Relaxed crystal structures

La2Ti3O9 (Cmmm), relaxed in r2SCAN:
{"group": "Cmmm", "cell": {"a": 16.446, "b": 5.534, "c": 3.855}, "sites": [["La", "4h", 0.1663, 0, 0.5], ["Ti", "2a", 0, 0, 0], ["Ti", "4g", 0.3418, 0, 0], ["O", "2d", 0, 0, 0.5], ["O", "4h", 0.3249, 0, 0.5], ["O", "8p", 0.0904, 0.231, 0], ["O", "4e", 0.25, 0.25, 0]]}

La2Mn3O9 (Cmmm), relaxed in r2SCAN:
{"group": "Cmmm", "cell": {"a": 15.92, "b": 5.336, "c": 3.785}, "sites": [["La", "4h", 0.1625, 0, 0.5], ["Mn", "2a", 0, 0, 0], ["Mn", "4g", 0.3402, 0, 0], ["O", "2d", 0, 0, 0.5], ["O", "4h", 0.3275, 0, 0.5], ["O", "8p", 0.0889, 0.2327, 0], ["O", "4e", 0.25, 0.25, 0]]}

La2Pa4O13 (C2/m), relaxed in r2SCAN:
{"group": "C2/m", "cell": {"a": 6.791, "b": 11.411, "c": 6.738, "beta": 108.19}, "sites": [["La", "4i", 0.2377, 0, 0.7679], ["Pa", "8j", 0.2429, 0.1608, 0.2522], ["O", "2a", 0, 0, 0], ["O", "4i", 0.3913, 0, 0.1587], ["O", "4i", 0.1488, 0, 0.3941], ["O", "8j", 0.1229, 0.1884, 0.8696], ["O", "8j", 0.3759, 0.177, 0.6144]]}

La3Mn4O12 (I4/mmm), relaxed in r2SCAN:
{"group": "I4/mmm", "cell": {"a": 7.539, "c": 7.747}, "sites": [["La", "2a", 0, 0, 0], ["La", "4c", 0, 0.5, 0], ["Mn", "8f", 0.25, 0.25, 0.25], ["O", "8h", 0.2431, 0.2431, 0], ["O", "16n", 0, 0.2582, 0.2394]]}

La4Mn3O12 (Im-3m), relaxed in r2SCAN:
{"group": "Im-3m", "cell": {"a": 7.643}, "sites": [["La", "8c", 0.25, 0.25, 0.25], ["Mn", "6b", 0, 0.5, 0.5], ["O", "12d", 0.25, 0, 0.5], ["O", "12e", 0.2645, 0, 0]]}

La4Mn3O12 (P-1), relaxed in r2SCAN:
{"group": "P-1", "cell": {"a": 5.439, "b": 5.37, "c": 7.733, "alpha": 90.28, "beta": 89.54, "gamma": 89.96}, "sites": [["La", "2i", 0.0009, 0.4933, 0.2722], ["La", "2i", 0.5079, -0.0134, 0.2743], ["Mn", "1a", 0, 0, 0], ["Mn", "1e", 0.5, 0.5, 0], ["Mn", "1b", 0, 0, 0.5], ["O", "2i", 0.2325, 0.2613, 0.9636], ["O", "2i", 0.7394, 0.2331, 0.0435], ["O", "2i", 0.0596, -0.0037, 0.2441], ["O", "2i", 0.4368, 0.5117, 0.2299], ["O", "2i", 0.2315, 0.2452, 0.5213], ["O", "2i", 0.7578, 0.2332, 0.4748]]}

La4Mn3O12 (R-3), relaxed in r2SCAN:
{"group": "R-3", "cell": {"a": 10.831, "c": 6.678}, "sites": [["La", "3b", 0, 0, 0.5], ["La", "9d", 0.5, 0, 0.5], ["Mn", "9e", 0.5, 0, 0], ["O", "18f", 0.8234, 0.8915, 0.1804], ["O", "18f", 0.7437, 0.758, 0.5282]]}

La4Mn3O12 (I4/m), relaxed in PBEsol:
{"group": "I4/m", "cell": {"a": 7.558, "c": 7.697}, "sites": [["La", "8f", 0.25, 0.25, 0.25], ["Mn", "2a", 0, 0, 0], ["Mn", "4c", 0, 0.5, 0], ["O", "4d", 0, 0.5, 0.25], ["O", "4e", 0, 0, 0.2349], ["O", "8h", 0.0405, 0.2501, 0], ["O", "8h", 0.2351, 0.5392, 0]]}

LaCoO3 (R-3c), relaxed in PBEsol:
{"group": "R-3c", "cell": {"a": 5.404, "c": 12.813}, "sites": [["La", "6a", 0, 0, 0.25], ["Co", "6b", 0, 0, 0], ["O", "18e", 0.559, 0, 0.25]]}
